Relaxed surfaces of Y4ZrNi3O14 (Pmna)

Miller indices refer to the conventional cell with roughly a = 7.1 Å, b = 7.1 Å, c = 10.0 Å. A slab's termination, or an adsorbate's site, needn't be the most stable one. Unless it was free, the lattice is the bulk crystal's, which may come from another functional.

A (011) slab (12 Ni, 56 O, 16 Y and 4 Zr atoms), relaxed in r2SCAN+U with the first 28 atoms held:
88
Lattice="7.0681 0 0 0 12.2329 0 0 0 26.8347" pbc="T T F"
O 3.534 2.042 11.712
O 0 8.151 11.702
O 3.534 7.784 11.817
O 0 1.811 12.019
O 2.064 5.337 11.988
O 5.004 5.337 11.988
O 1.552 11.39 12.029
O 5.516 11.39 12.029
O 0 5.672 13.389
O 1.982 9.427 13.417
O 5.086 9.427 13.417
O 1.47 3.251 13.464
O 5.598 3.251 13.464
O 3.534 11.858 13.487
Ni 0 2.043 13.866
Y 3.534 2.043 13.866
Ni 1.767 5.099 13.863
Ni 5.301 5.099 13.863
Y 0 8.159 13.866
Zr 3.534 8.159 13.866
Ni 1.767 11.22 13.87
Ni 5.301 11.22 13.87
O 3.534 4.461 14.246
O 1.47 0.835 14.269
O 5.598 0.835 14.269
O 1.982 6.891 14.316
O 5.086 6.891 14.316
O 0 10.646 14.344
O 5.157 4.047 7.319
O 5.815 11.166 7.355
O 2.105 5.464 7.522
O 3.574 7.748 7.742
O 1.414 11.359 7.819
O 1.815 2.737 7.919
Y 0.101 4.392 7.94
Y 3.492 10.151 8.005
Zr 3.356 4.057 8.057
Ni 1.569 0.883 8.167
Ni 1.817 7.204 8.195
Ni 0.019 10.158 8.172
Ni 5.244 7.299 8.297
Ni 5.551 0.317 8.39
O 6.995 6.594 8.383
O 3.797 0.098 8.502
O 1.51 8.968 8.547
O 5.6 9.063 8.531
O 1.589 1.006 9.97
O 5.559 1.206 9.962
O 3.527 4.329 10.021
O 2.052 6.843 10.028
O 4.999 6.788 10.03
O 7.05 10.455 10.001
O 0.005 4.074 10.071
O 3.532 10.171 10.154
Y 3.547 0.036 10.894
Zr 0.015 0.051 11.044
Ni 3.529 6.107 11.001
Y 7.062 6.099 11.045
Y 1.778 9.15 10.954
Y 5.293 9.189 10.996
Y 1.733 3.139 11.194
Y 5.334 3.161 11.209
O 7.05 2.312 15.681
O 1.546 4.884 15.687
O 5.545 4.859 15.679
O 2.074 11.023 15.71
O 5.027 11.037 15.674
O 3.426 8.557 15.887
O 3.565 2.048 15.958
O 0.045 8.219 16.007
Y 1.752 0.994 16.744
Y 1.757 6.983 16.695
Ni 3.618 10.279 16.665
Y 6.928 10.285 16.701
Y 5.297 0.951 16.759
Y 3.484 4.063 16.817
Y 5.269 7.184 16.834
Zr 0.056 4.103 16.888
O 0.002 0.02 17.509
O 3.545 6.096 17.503
O 3.58 11.922 17.504
O 5.038 9.424 17.578
O 1.616 3.104 17.675
O 7.056 5.981 17.658
O 5.519 3.148 17.896
O 2.191 9.996 17.901
O 1.768 8.825 18.255
O 4.45 2.493 18.457

A (011) slab (12 Ni, 56 O, 16 Y and 4 Zr atoms), relaxed in r2SCAN+U with the first 28 atoms held:
88
Lattice="7.0681 0 0 0 12.2329 0 0 0 26.8347" pbc="T T F"
O 3.534 2.042 11.712
O 0 8.151 11.702
O 3.534 7.784 11.817
O 0 1.811 12.019
O 2.064 5.337 11.988
O 5.004 5.337 11.988
O 1.552 11.39 12.029
O 5.516 11.39 12.029
O 0 5.672 13.389
O 1.982 9.427 13.417
O 5.086 9.427 13.417
O 1.47 3.251 13.464
O 5.598 3.251 13.464
O 3.534 11.858 13.487
Ni 0 2.043 13.866
Y 3.534 2.043 13.866
Ni 1.767 5.099 13.863
Ni 5.301 5.099 13.863
Y 0 8.159 13.866
Zr 3.534 8.159 13.866
Ni 1.767 11.22 13.87
Ni 5.301 11.22 13.87
O 3.534 4.461 14.246
O 1.47 0.835 14.269
O 5.598 0.835 14.269
O 1.982 6.891 14.316
O 5.086 6.891 14.316
O 0 10.646 14.344
O 5.156 4.047 7.317
O 5.811 11.159 7.353
O 2.105 5.459 7.523
O 3.573 7.743 7.748
O 1.413 11.356 7.814
O 1.812 2.733 7.915
Y 0.101 4.387 7.938
Y 3.492 10.149 8.004
Zr 3.355 4.05 8.054
Ni 1.566 0.879 8.165
Ni 1.817 7.2 8.197
Ni 0.02 10.153 8.17
Ni 5.245 7.294 8.3
Ni 5.552 0.311 8.392
O 6.997 6.591 8.38
O 3.797 0.095 8.503
O 1.51 8.966 8.547
O 5.602 9.057 8.529
O 1.589 1.006 9.969
O 5.56 1.207 9.961
O 3.527 4.322 10.018
O 2.052 6.842 10.031
O 4.998 6.787 10.03
O 7.05 10.453 10.004
O 0.005 4.075 10.071
O 3.533 10.17 10.154
Y 3.547 0.036 10.892
Zr 0.015 0.05 11.041
Ni 3.528 6.105 11.001
Y 7.063 6.099 11.044
Y 1.777 9.152 10.955
Y 5.293 9.193 11
Y 1.733 3.136 11.192
Y 5.334 3.159 11.208
O 7.051 2.316 15.68
O 1.545 4.885 15.687
O 5.543 4.861 15.681
O 2.072 11.018 15.712
O 5.034 11.028 15.676
O 3.426 8.558 15.891
O 3.568 2.052 15.957
O 0.033 8.212 16.001
Y 5.301 0.939 16.74
Y 1.762 0.989 16.749
Y 1.753 6.989 16.696
Ni 3.619 10.283 16.674
Y 6.946 10.279 16.709
Y 3.482 4.069 16.804
Y 5.265 7.184 16.834
Zr 0.061 4.101 16.888
O 0.005 0.019 17.507
O 3.539 6.098 17.504
O 3.589 11.933 17.5
O 5.038 9.427 17.585
O 1.62 3.105 17.676
O 7.052 5.98 17.658
O 5.521 3.147 17.901
O 2.202 10.012 17.927
O 1.688 8.85 18.209
O 4.453 2.494 18.455

A (100) slab (12 Ni, 56 O, 16 Y and 4 Zr atoms), relaxed in r2SCAN+U:
88
Lattice="7.0644 0 0 0 9.9868 0 0 0 29.4362" pbc="T T F"
O 7.032 8.728 7.579
Y 5.057 7.924 7.768
Ni 1.553 7.91 8.032
O 6.215 1.556 8.065
O 3.13 8.75 8.064
O 5.007 2.169 8.372
O 1.93 6.329 8.751
O 5.288 6.195 9.021
Zr 0.057 0.05 9.314
O 1.903 0.736 9.436
O 5.221 3.158 9.366
O 1.803 3.705 9.362
Y 0.099 4.929 9.479
O 5.19 9.085 9.537
Y 3.472 4.96 9.623
Ni 3.515 9.905 9.565
O 3.884 1.178 10.94
O 6.685 1.237 10.913
O 0.372 8.679 10.916
O 3.15 8.624 10.999
Y 1.858 2.376 11.057
Ni 5.286 2.426 11.217
O 0.279 6.211 11.239
Y 5.275 7.435 11.18
O 6.69 3.671 11.333
Ni 1.757 7.481 11.302
O 3.919 3.725 11.496
O 3.119 6.159 11.479
O 1.765 1.21 12.925
O 1.893 4.089 12.926
Zr 0.021 4.961 12.92
O 5.183 5.829 12.935
O 5.307 8.666 12.931
Y 7.055 9.962 12.934
O 5.281 1.672 12.959
Ni 3.535 4.948 12.955
O 1.752 8.245 13.038
Y 3.522 9.929 12.961
O 3.897 3.732 14.4
O 6.705 3.657 14.428
O 3.165 6.178 14.419
O 0.36 6.262 14.47
Y 1.858 2.459 14.689
Ni 5.305 2.463 14.687
Ni 1.759 7.456 14.749
Y 5.206 7.452 14.747
O 3.899 1.184 15.017
O 6.704 1.268 14.967
O 0.36 8.651 15.008
O 3.168 8.725 15.036
O 5.313 3.252 16.399
O 1.881 0.836 16.502
O 1.757 3.673 16.505
Y 3.542 4.935 16.475
Y 0.009 4.969 16.503
O 5.3 6.203 16.511
O 1.783 6.666 16.477
O 5.172 9.083 16.51
Ni 3.529 9.941 16.481
Zr 7.044 9.955 16.516
O 3.145 8.719 17.94
O 3.945 1.166 17.957
Ni 5.308 2.488 18.134
O 0.374 8.664 18.103
O 6.785 1.218 18.198
Ni 1.778 7.42 18.219
Y 1.79 2.441 18.256
O 3.914 3.63 18.437
Y 5.206 7.369 18.379
O 6.692 3.685 18.52
O 0.379 6.231 18.523
O 3.181 6.171 18.496
Y 3.592 9.953 19.813
O 1.874 4.092 19.899
Ni 3.55 4.912 19.872
O 5.161 5.73 20
Y 6.966 9.923 19.957
Zr 7.008 5.043 20.122
O 1.843 8.152 20.071
O 5.261 8.699 20.074
O 1.776 1.202 20.415
O 5.135 1.336 20.685
O 2.057 7.163 21.064
Ni 5.511 2.916 21.404
O 3.935 3.757 21.373
O 0.849 6.549 21.372
Y 2.007 2.93 21.668
O 0.033 3.735 21.857

A (011) slab (12 Ni, 56 O, 16 Y and 4 Zr atoms), relaxed in r2SCAN+U with the first 36 atoms held:
88
Lattice="7.0681 0 0 0 12.2329 0 0 0 25.4744" pbc="T T F"
O 0 5.672 11.102
O 1.982 9.427 11.131
O 5.086 9.427 11.131
O 1.47 3.251 11.177
O 5.598 3.251 11.177
O 3.534 11.858 11.2
Ni 0 2.043 11.58
Y 3.534 2.043 11.58
Ni 1.767 5.099 11.577
Ni 5.301 5.099 11.577
Y 0 8.159 11.58
Zr 3.534 8.159 11.58
Ni 1.767 11.22 11.583
Ni 5.301 11.22 11.583
O 1.47 0.835 11.983
O 5.598 0.835 11.983
O 3.534 4.461 11.959
O 1.982 6.891 12.029
O 5.086 6.891 12.029
O 0 10.646 12.057
O 0 2.275 13.427
O 1.552 4.929 13.417
O 5.516 4.929 13.417
O 2.064 10.982 13.458
O 5.004 10.982 13.458
O 3.534 8.535 13.63
O 3.534 2.044 13.735
O 0 8.168 13.745
Y 1.767 0.969 14.385
Y 5.301 0.969 14.385
Zr 0 4.083 14.463
Y 3.534 4.083 14.463
Y 1.767 7.196 14.541
Y 5.301 7.196 14.541
Y 0 10.199 14.463
Ni 3.534 10.199 14.463
O 1.652 0.974 7.761
O 5.416 0.974 7.761
O 0 10.311 7.758
O 0 4.052 7.931
O 2.062 6.87 7.871
O 5.006 6.87 7.871
O 3.534 10.198 7.944
O 3.534 4.432 7.969
Zr 0 0.011 8.464
Y 3.534 0 8.689
Y 1.738 3.066 8.713
Y 5.33 3.066 8.713
Y 0 6.035 8.703
Y 1.78 9.186 8.661
Y 5.288 9.186 8.661
Ni 3.534 6.114 8.764
O 0 8.103 9.441
O 3.534 2.062 9.481
O 3.534 7.782 9.598
O 0 1.772 9.77
O 2.063 5.306 9.759
O 5.005 5.306 9.759
O 1.511 11.411 9.771
O 5.557 11.411 9.771
O 3.534 6.11 15.341
O 0 0.035 15.38
O 0 5.934 15.409
O 2.062 9.431 15.431
O 5.006 9.431 15.431
O 3.534 11.897 15.358
O 1.608 3.123 15.473
O 5.46 3.123 15.473
O 0 9.739 16.888
O 1.48 7.33 16.981
O 5.588 7.33 16.981
O 3.534 3.765 17.192
Ni 0 6.106 17.218
O 2.06 1.3 17.316
O 5.008 1.3 17.316
Ni 1.698 3.139 17.296
Ni 5.37 3.139 17.296
Ni 1.78 9.166 17.255
Ni 5.288 9.166 17.255
Zr 3.534 12.08 17.337
Y 3.534 6.145 17.459
Y 0 12.206 17.511
O 1.394 4.947 17.617
O 5.674 4.947 17.617
O 0 2.559 17.708
O 3.534 8.59 17.726
O 1.944 10.93 17.898
O 5.124 10.93 17.898

A (101) slab (12 Ni, 56 O, 16 Y and 4 Zr atoms), relaxed in r2SCAN+U with the first 38 atoms held:
88
Lattice="7.0644 0 0 0 12.235 0 0 0 26.9821" pbc="T T F"
Ni 1.77 3.051 11.548
Y 5.203 3.051 11.548
Zr 0 6.11 11.548
Ni 3.532 6.11 11.548
Y 1.862 9.169 11.548
Ni 5.294 9.169 11.548
Zr 0 12.228 11.548
Ni 3.532 12.228 11.548
O 3.163 4.266 12.044
O 3.901 10.383 12.044
O 5.174 0.709 12.055
O 0.366 4.157 12.067
O 1.89 6.826 12.055
O 6.699 10.275 12.067
O 1.826 2.636 13.419
O 5.239 8.754 13.419
O 3.163 0.139 13.453
O 3.901 6.256 13.453
O 0.366 0.153 13.563
O 6.699 6.27 13.563
O 5.292 3.054 13.715
O 1.772 9.171 13.715
Ni 1.77 1.01 14.433
Y 5.203 1.01 14.433
Y 0 4.069 14.433
Y 3.532 4.069 14.433
Y 1.862 7.127 14.433
Ni 5.294 7.127 14.433
Y 0 10.186 14.433
Y 3.532 10.186 14.433
O 1.772 5.083 15.151
O 5.292 11.201 15.151
O 0.366 1.867 15.303
O 6.699 7.984 15.303
O 3.163 1.881 15.414
O 5.239 5.501 15.447
O 3.901 7.999 15.414
O 1.826 11.618 15.447
O 1.75 1.119 7.842
O 3.22 4.375 7.799
O 1.852 6.856 7.792
O 5.273 7.161 7.843
O 3.776 10.356 7.952
Ni 1.855 5.251 8.702
Y 0.029 7.912 8.734
Y 3.568 8.238 8.652
Y 3.283 2.337 8.751
Y 5.011 5.251 8.751
Y 2.054 11.382 8.777
Y 0.072 1.93 8.893
Ni 5.066 11.106 9.017
O 5.341 3.062 9.182
O 1.648 9.279 9.321
O 0.204 5.797 9.433
O 6.715 12.04 9.441
O 3.942 0.202 9.534
O 1.616 3.523 9.601
O 5.487 9.441 9.596
O 3.147 6.072 9.732
O 3.148 1.913 11.046
O 5.16 5.373 11.034
O 3.898 7.991 11.029
O 1.909 11.549 11.025
O 0.335 1.938 11.06
O 6.729 8.031 11.07
O 1.843 7.327 16.602
O 6.725 3.974 16.716
O 5.16 1.289 16.81
O 3.878 3.846 16.804
O 3.117 10.019 16.781
O 0.305 10.116 16.764
Ni 3.468 1.965 17.189
Ni 5.321 5.085 17.244
Ni 1.72 11.253 17.201
Ni 3.366 8.118 17.263
Zr 0.017 2.016 17.352
Y 1.875 5.108 17.366
Y 5.183 11.105 17.366
Zr 0.055 8.14 17.455
O 3.118 0.176 17.699
O 0.315 0.067 17.835
O 1.884 2.718 17.779
O 6.753 6.177 17.79
O 3.819 6.271 17.755
O 5.161 8.888 17.834
O 1.886 8.428 18.565
O 5.851 3.07 18.998
O 5.374 4.278 18.969

A (201) slab (24 Ni, 112 O, 32 Y and 8 Zr atoms), relaxed in r2SCAN+U with the first 64 atoms held:
176
Lattice="7.0644 0 0 0 21.1873 0 0 0 28.6782" pbc="T T F"
O 1.89 9.063 11.961
O 1.772 20.002 12.083
O 0.366 4.087 12.303
O 5.239 20.484 12.254
O 3.163 3.989 12.355
Ni 1.77 5.293 12.501
Y 5.203 5.293 12.501
Ni 1.77 15.886 12.501
Y 5.203 15.886 12.501
O 3.163 6.596 12.647
O 0.366 6.498 12.699
O 5.239 11.289 12.749
O 1.772 11.771 12.919
O 1.89 1.522 13.041
O 0.366 16.948 13.105
O 3.163 16.992 13.207
Zr 0 2.349 13.334
Ni 3.532 2.349 13.334
Y 0 12.943 13.334
Y 3.532 12.943 13.334
O 3.901 8.895 13.461
O 5.174 3.177 13.627
O 6.699 8.939 13.563
O 5.292 14.115 13.749
O 1.826 14.597 13.919
O 3.901 19.29 14.021
O 6.699 19.388 13.969
Y 1.862 10 14.167
Ni 5.294 10 14.167
Y 1.862 20.594 14.167
Ni 5.294 20.594 14.167
O 3.901 0.71 14.313
O 6.699 0.611 14.365
O 1.826 5.403 14.414
O 5.292 5.885 14.585
O 5.174 16.823 14.707
O 6.699 11.061 14.771
O 3.901 11.105 14.873
Y 0 7.057 15
Y 3.532 7.057 15
Zr 0 17.65 15
Ni 3.532 17.65 15
O 3.163 3.008 15.127
O 0.366 3.052 15.229
O 1.89 18.478 15.293
O 1.772 8.229 15.415
O 5.239 8.711 15.585
O 0.366 13.502 15.635
O 3.163 13.404 15.687
Ni 1.77 4.114 15.833
Y 5.203 4.114 15.833
Ni 1.77 14.707 15.833
Y 5.203 14.707 15.833
O 0.366 15.912 16.031
O 3.163 16.011 15.979
O 5.239 20.704 16.08
O 1.772 -0.002 16.251
O 0.366 5.175 16.437
O 1.89 10.937 16.373
O 3.163 5.219 16.539
Y 0 1.17 16.666
Y 3.532 1.17 16.666
Zr 0 11.764 16.666
Ni 3.532 11.764 16.666
O 1.817 7.814 7.848
O 5.302 8.305 7.895
O 5.182 19.165 8.04
Y 0.143 9.167 8.397
Y 3.439 9.195 8.491
O 4.152 13.363 8.474
Ni 3.544 19.832 8.544
Zr 7.033 19.916 8.525
O 1.873 20.507 8.487
O 4.496 2.049 8.62
O 0.293 5.391 8.555
O 3.265 5.472 8.588
O 5.359 12.747 8.58
O 1.773 10.561 8.657
O 0.233 15.796 8.824
O 5.239 11.365 8.958
Y 5.278 6.462 9.103
O 3.108 15.716 9.135
Y 5.167 16.907 9.103
Ni 1.762 6.473 9.194
O 5.59 1.622 9.251
Ni 1.744 16.903 9.348
O 0.364 18.205 9.309
O 3.152 18.173 9.309
O 1.725 2.382 9.552
O 0.329 7.484 9.823
Y 3.378 3.709 9.945
O 1.898 13.387 9.858
Y 0.115 3.7 10.006
O 3.161 7.565 9.969
Zr 0.08 14.147 9.994
Ni 3.551 14.132 10.106
O 3.882 20.692 10.159
O 5.198 14.957 10.332
O 6.742 20.682 10.255
O 5.278 4.648 10.419
O 1.76 5.2 10.618
O 6.679 9.969 10.568
Y 1.902 0.669 10.743
O 3.91 9.894 10.677
Y 1.85 11.24 10.699
Ni 5.312 0.597 10.865
Ni 5.291 11.202 10.867
O 6.691 12.405 11.002
O 3.914 12.501 11.049
O 5.3 17.634 11.125
O 1.806 17.198 11.151
O 6.705 1.65 11.446
O 5.179 7.398 11.379
O 3.944 1.721 11.496
Ni 3.537 8.239 11.684
Zr 7.053 8.264 11.68
Y 3.548 18.846 11.666
Y 7.05 18.831 11.734
O 0.358 14.854 11.843
O 3.176 14.829 11.853
O 3.917 18.287 16.771
O 6.748 18.376 16.88
O 5.17 12.583 16.977
O 5.303 2.368 17.221
O 1.783 2.799 17.189
O 6.708 7.589 17.331
O 3.902 7.536 17.388
Y 1.881 19.328 17.421
Ni 5.276 19.388 17.448
Y 1.825 8.845 17.502
Ni 5.315 8.828 17.495
O 6.76 10.023 17.686
O 3.894 10.11 17.658
O 1.801 14.823 17.744
O 5.292 15.285 17.928
O 5.179 5.055 18.069
O 6.684 20.474 18.122
O 3.851 20.442 18.164
Ni 3.535 5.832 18.262
Zr 7.044 5.858 18.422
O 3.16 12.349 18.421
Y 0.068 16.273 18.439
Y 3.486 16.339 18.418
O 0.314 12.536 18.527
O 1.941 6.653 18.66
O 1.768 17.685 18.834
O 5.251 18.03 18.857
O 3.154 1.821 19.007
Ni 1.757 3.035 19.027
O 0.49 1.688 19.082
Ni 1.79 13.501 19.16
Y 5.151 13.482 19.22
Y 5.16 3.04 19.25
O 3.111 4.33 19.317
O 0.265 4.113 19.431
O 5.343 9.036 19.412
O 1.651 9.272 19.722
Ni 3.525 0.133 19.803
O 0.378 14.572 19.835
O 3.261 14.561 19.761
Y 0.059 10.835 19.885
Zr 6.937 21.16 19.904
Y 3.539 10.586 19.963
O 1.913 20.441 20.004
O 5.147 0.9 20.243
O 6.821 6.847 20.31
O 5.277 11.72 20.491
O 1.845 12.054 20.474
Ni 5.24 7.722 20.566
Ni 5.448 18.182 20.633
Y 1.891 7.409 20.658
O 6.832 17.032 20.683
Y 1.636 18.312 20.837
O 3.78 17.748 20.89
O 6.717 19.457 21.065
O 3.716 8.3 21.304

A (101) slab (24 Ni, 112 O, 32 Y and 8 Zr atoms), relaxed in r2SCAN+U with the first 76 atoms held:
176
Lattice="12.235 0 0 0 14.1289 0 0 0 26.9821" pbc="T T F"
Zr 6.11 0 11.548
Zr 12.228 0 11.548
Ni 9.169 1.77 11.548
Y 3.051 1.862 11.548
Ni 6.11 3.532 11.548
Ni 12.228 3.532 11.548
Y 9.169 5.203 11.548
Ni 3.051 5.294 11.548
Zr 6.11 7.064 11.548
Zr 12.228 7.064 11.548
Ni 9.169 8.835 11.548
Y 3.051 8.926 11.548
Ni 6.11 10.597 11.548
Ni 12.228 10.597 11.548
Y 9.169 12.267 11.548
Ni 3.051 12.359 11.548
O 10.383 3.163 12.044
O 4.266 3.901 12.044
O 10.383 10.228 12.044
O 4.266 10.966 12.044
O 10.275 0.366 12.067
O 0.709 1.89 12.055
O 6.826 5.174 12.055
O 4.157 6.699 12.067
O 10.275 7.43 12.067
O 0.709 8.955 12.055
O 6.826 12.239 12.055
O 4.157 13.763 12.067
O 8.754 1.826 13.419
O 2.636 5.239 13.419
O 8.754 8.89 13.419
O 2.636 12.303 13.419
O 6.256 3.163 13.453
O 0.139 3.901 13.453
O 6.256 10.228 13.453
O 0.139 10.966 13.453
O 6.27 0.366 13.563
O 0.153 6.699 13.563
O 6.27 7.43 13.563
O 0.153 13.763 13.563
O 3.054 1.772 13.715
O 9.171 5.292 13.715
O 3.054 8.837 13.715
O 9.171 12.357 13.715
Y 4.069 0 14.433
Y 10.186 0 14.433
Ni 7.127 1.77 14.433
Y 1.01 1.862 14.433
Y 4.069 3.532 14.433
Y 10.186 3.532 14.433
Y 7.127 5.203 14.433
Ni 1.01 5.294 14.433
Y 4.069 7.064 14.433
Y 10.186 7.064 14.433
Ni 7.127 8.835 14.433
Y 1.01 8.926 14.433
Y 4.069 10.597 14.433
Y 10.186 10.597 14.433
Y 7.127 12.267 14.433
Ni 1.01 12.359 14.433
O 11.201 1.772 15.151
O 5.083 5.292 15.151
O 11.201 8.837 15.151
O 5.083 12.357 15.151
O 7.984 0.366 15.303
O 1.867 6.699 15.303
O 7.984 7.43 15.303
O 1.867 13.763 15.303
O 5.501 1.826 15.447
O 7.999 3.163 15.414
O 1.881 3.901 15.414
O 11.618 5.239 15.447
O 5.501 8.89 15.447
O 7.999 10.228 15.414
O 1.881 10.966 15.414
O 11.618 12.303 15.447
O 7.161 1.792 7.846
O 4.376 3.844 7.797
O 6.858 5.213 7.795
O 1.117 5.319 7.842
O 7.161 8.856 7.845
O 4.377 10.91 7.798
O 6.857 12.279 7.796
O 1.119 12.383 7.842
O 10.351 3.292 7.957
O 10.352 10.356 7.957
Y 8.236 3.5 8.653
Y 2.338 3.785 8.749
Ni 5.248 5.213 8.7
Y 7.91 7.036 8.735
Y 8.237 10.564 8.652
Y 2.338 10.849 8.75
Ni 5.248 12.277 8.702
Y 7.91 14.1 8.736
Y 5.251 2.057 8.752
Y 11.382 5.01 8.778
Y 5.251 9.12 8.752
Y 11.383 12.075 8.777
Y 1.927 6.997 8.893
Y 1.927 14.062 8.892
Ni 11.104 2.002 9.024
Ni 11.103 9.067 9.026
O 3.064 1.726 9.185
O 3.064 8.79 9.185
O 9.278 5.417 9.328
O 9.278 12.483 9.324
O 12.038 0.351 9.442
O 5.799 6.861 9.439
O 12.037 7.414 9.444
O 5.798 13.927 9.441
O 0.207 3.121 9.525
O 0.207 10.185 9.527
O 9.439 1.577 9.603
O 3.522 5.455 9.594
O 9.438 8.639 9.6
O 3.522 12.518 9.597
O 6.07 3.92 9.737
O 6.07 10.984 9.736
O 5.377 1.905 11.039
O 7.994 3.169 11.032
O 1.914 3.919 11.044
O 11.547 5.155 11.026
O 5.376 8.968 11.038
O 7.992 10.232 11.029
O 1.914 10.983 11.045
O 11.548 12.219 11.024
O 8.03 0.336 11.077
O 1.938 6.731 11.06
O 8.031 7.398 11.078
O 1.939 13.795 11.059
O 7.318 12.294 16.579
O 3.923 3.163 16.709
O 3.869 10.343 16.693
O 3.93 0.376 16.833
O 1.291 1.846 16.764
O 7.511 5.158 16.802
O 3.798 7.666 16.837
O 1.252 8.911 16.8
O 10.038 11.023 16.78
O 10.119 13.802 16.78
O 10.049 3.837 16.867
O 10.066 6.644 16.909
Ni 8.124 3.423 17.179
Ni 11.32 5.268 17.231
Ni 11.271 12.39 17.209
Ni 5.083 1.753 17.282
Ni 2.109 3.464 17.25
Zr 1.996 6.909 17.271
Zr 8.179 7.226 17.322
Ni 4.993 9.012 17.256
Ni 2.056 10.557 17.273
Ni 8.105 10.81 17.26
Zr 1.985 14.009 17.288
Y 11.202 1.831 17.354
Y 5.2 5.074 17.43
Y 11.223 9.035 17.384
Y 5.087 12.32 17.393
O 6.053 7.396 17.507
Zr 8.121 13.984 17.487
O 6.35 3.129 17.72
O 8.851 1.841 17.8
O 0.238 3.9 17.755
O 2.877 5.136 17.791
O 8.892 9.035 17.817
O 6.279 10.382 17.791
O 0.187 10.977 17.767
O 2.774 12.227 17.829
O 6.169 0.307 17.857
O 0.069 6.716 17.886
O 0.057 13.821 17.884
O 8.416 12.221 18.579
O 2.82 2.135 18.748
O 6.566 6.83 18.744
O 2.767 9.402 18.793
O 4.117 2.132 18.938
O 4.066 9.42 18.929
